Relaxed point defects in Ag2InGaSe4 (I-4)

Each is one defect in a periodic cell, named by the atoms that it adds and removes. Nearby atoms may have rearranged, and its site needn't be the most stable one. Unless it was free, the lattice is the bulk crystal's, which may come from another functional.

Ga in place of one Se atom (Ag12Ga7In6Se23, charge +1), relaxed in r2SCAN:
48
Lattice="3.0391 -9.1174 -5.7279 3.0391 9.1174 -5.7279 9.1174 -3.0391 5.7279" pbc="T T T"
Ag 6.005 -3.284 -8.753
Ga 9.081 -0.097 -8.674
Ag 5.999 2.94 -8.53
Se 7.628 -1.578 -7.464
Se 4.432 -4.687 -7.197
Se 4.454 1.336 -7.123
In 6.093 -6.101 -5.757
In 6.326 -0.063 -5.793
Ag 3.058 -9.113 -5.719
In 12.205 -0.036 -5.699
Ag 8.907 -2.868 -5.608
Se 4.734 -1.6 -4.289
Se 4.781 4.376 -4.297
Se 4.68 -7.678 -4.226
Se 7.482 -4.535 -4.186
Se 13.6 -4.481 -4.2
Se 10.792 -1.649 -4.221
Ga 7.629 1.662 -4.189
Ga 6.048 -3.071 -2.914
Ag 3.1 -0.012 -2.908
Ag 9.05 -6.176 -2.761
Ga 12.19 -3.077 -2.806
Ag 9.232 -0.08 -2.784
Ag 9.069 6.096 -2.838
Ga 6.283 3.215 -2.733
Se 7.469 -1.592 -1.562
Se 4.692 1.724 -1.608
Se 10.724 -10.538 -1.508
Se 4.625 -4.49 -1.504
Se 10.667 -4.461 -1.508
Se 1.439 -1.617 -1.533
Se 10.637 1.709 -1.536
Se 7.436 -7.85 -1.448
Se 7.494 4.672 -1.28
Ag 6.244 -6.012 -0.112
Ag 6.046 0.086 -0.076
Ag 12.13 -6.039 0.02
In 3.036 -3.023 -0.026
In 9.11 -2.982 -0.032
Ag 12.092 0.045 -0.04
In 9.059 3.107 0.072
Se 4.49 -1.426 1.426
Se 10.534 -7.522 1.526
Se 7.689 -4.597 1.518
Se 10.512 -1.42 1.509
Se 7.673 1.435 1.517
Ga 9.129 -6.06 2.832
Ga 9.095 0.003 2.867

In in place of one Se atom (Ag12Ga6In7Se23, charge +2, atomic moments summing to 0.6 μB), relaxed in r2SCAN:
48
Lattice="3.0391 -9.1174 -5.7279 3.0391 9.1174 -5.7279 9.1174 -3.0391 5.7279" pbc="T T T"
Ag 5.993 -3.264 -8.75
Ga 9.078 -0.084 -8.676
Ag 6.016 2.959 -8.557
Se 7.643 -1.579 -7.445
Se 4.436 -4.677 -7.199
Se 4.442 1.363 -7.171
In 6.166 -0.145 -5.867
In 6.062 -6.08 -5.724
In 12.229 -0.045 -5.694
Ag 8.951 -2.913 -5.648
Se 4.702 -1.615 -4.269
Se 4.736 4.406 -4.34
Se 4.668 -7.681 -4.219
Se 7.5 -4.525 -4.195
Se 13.594 -4.478 -4.217
Se 10.8 -1.682 -4.25
In 7.839 1.671 -4.191
Ga 6.074 -3.063 -2.911
Ag 3.062 -0.012 -2.927
Ga 12.173 -3.108 -2.809
Ag 9.063 6.125 -2.839
Ag 9.025 -6.158 -2.726
Ga 6.057 3.285 -2.672
Ag 9.378 -0.22 -2.645
Se 4.643 1.69 -1.576
Se 10.732 -10.548 -1.504
Se 4.631 -4.476 -1.53
Se 10.663 -4.462 -1.488
Se 1.437 -1.615 -1.529
Se 7.462 -1.589 -1.531
Se 10.639 1.725 -1.529
Se 7.45 -7.874 -1.446
Se 7.501 4.62 -1.348
Ag 6.411 -5.886 -0.256
Ag 12.053 0.02 -0.055
Ag 12.115 -6.057 0.015
In 3.065 -2.998 -0.046
In 9.111 -2.979 -0.013
Ag 0.025 0.003 0.008
Ag 6.063 0.108 -0.047
In 9.049 3.078 0.098
Se 4.49 -1.411 1.431
Se 10.532 -7.522 1.531
Se 7.694 -4.579 1.543
Se 10.505 -1.41 1.516
Se 7.657 1.447 1.555
Ga 9.138 -6.056 2.834
Ga 9.091 0.005 2.878
